Relaxed structures: Ti5Rh3

One point defect at a time was put into Ti5Rh3: Rh-on-Ti antisite (next to 8 Ti); Rh vacancy. The perfect cell has 32 atoms. Its lattice was held, and the atoms relaxed.

Ti5Rh3 (Im-3m), relaxed in r2SCAN:
{"group": "Im-3m", "cell": {"a": 6.206}, "sites": [["Rh", "6b", 0, 0, 0.5], ["Ti", "2a", 0, 0, 0], ["Ti", "8c", 0.25, 0.25, 0.25]]}

Ti5Rh3 (Im-3m), relaxed in PBEsol:
{"group": "Im-3m", "cell": {"a": 6.159}, "sites": [["Rh", "6b", 0, 0, 0.5], ["Ti", "2a", 0, 0, 0], ["Ti", "8c", 0.25, 0.25, 0.25]]}

A neutral Rh-on-Ti antisite (next to 8 Ti) in Ti5Rh3 (Im-3m), 32-atom cell, relaxed in r2SCAN:
{"group": "Fm-3m", "cell": {"a": 12.412}, "sites": [["Rh", "4a", 0, 0, 0], ["Rh", "24d", 0, 0.25, 0.25], ["Rh", "24e", 0, 0, 0.2477], ["Ti", "4b", 0, 0, 0.5], ["Ti", "8c", 0.25, 0.25, 0.25], ["Ti", "32f", 0.1245, 0.1245, 0.1245], ["Ti", "32f", 0.1263, 0.1263, 0.3737]]}

A neutral Rh-on-Ti antisite (next to 8 Ti) in Ti5Rh3 (Im-3m), 32-atom cell, relaxed in PBEsol:
{"group": "Fm-3m", "cell": {"a": 12.319}, "sites": [["Rh", "4a", 0, 0, 0], ["Rh", "24d", 0, 0.25, 0.25], ["Rh", "24e", 0, 0, 0.248], ["Ti", "4b", 0, 0, 0.5], ["Ti", "8c", 0.25, 0.25, 0.25], ["Ti", "32f", 0.1246, 0.1246, 0.1246], ["Ti", "32f", 0.1262, 0.1262, 0.3738]]}

A neutral Rh vacancy in Ti5Rh3 (Im-3m), 32-atom cell, relaxed in r2SCAN:
{"group": "I4/mmm", "cell": {"a": 8.776, "c": 12.412}, "sites": [["Rh", "2a", 0, 0, 0], ["Rh", "4d", 0, 0.5, 0.25], ["Rh", "8f", 0.25, 0.25, 0.25], ["Rh", "8h", 0.2474, 0.2474, 0], ["Ti", "4c", 0, 0.5, 0], ["Ti", "4e", 0, 0, 0.2478], ["Ti", "16n", 0, 0.2427, 0.3806], ["Ti", "16n", 0, 0.2516, 0.1267]]}

A neutral Rh vacancy in Ti5Rh3 (Im-3m), 32-atom cell, relaxed in PBEsol:
{"group": "I4/mmm", "cell": {"a": 8.711, "c": 12.319}, "sites": [["Rh", "2a", 0, 0, 0], ["Rh", "4d", 0, 0.5, 0.25], ["Rh", "8f", 0.25, 0.25, 0.25], ["Rh", "8h", 0.2468, 0.2468, 0], ["Ti", "4c", 0, 0.5, 0], ["Ti", "4e", 0, 0, 0.2482], ["Ti", "16n", 0, 0.2433, 0.3806], ["Ti", "16n", 0, 0.2513, 0.1269]]}
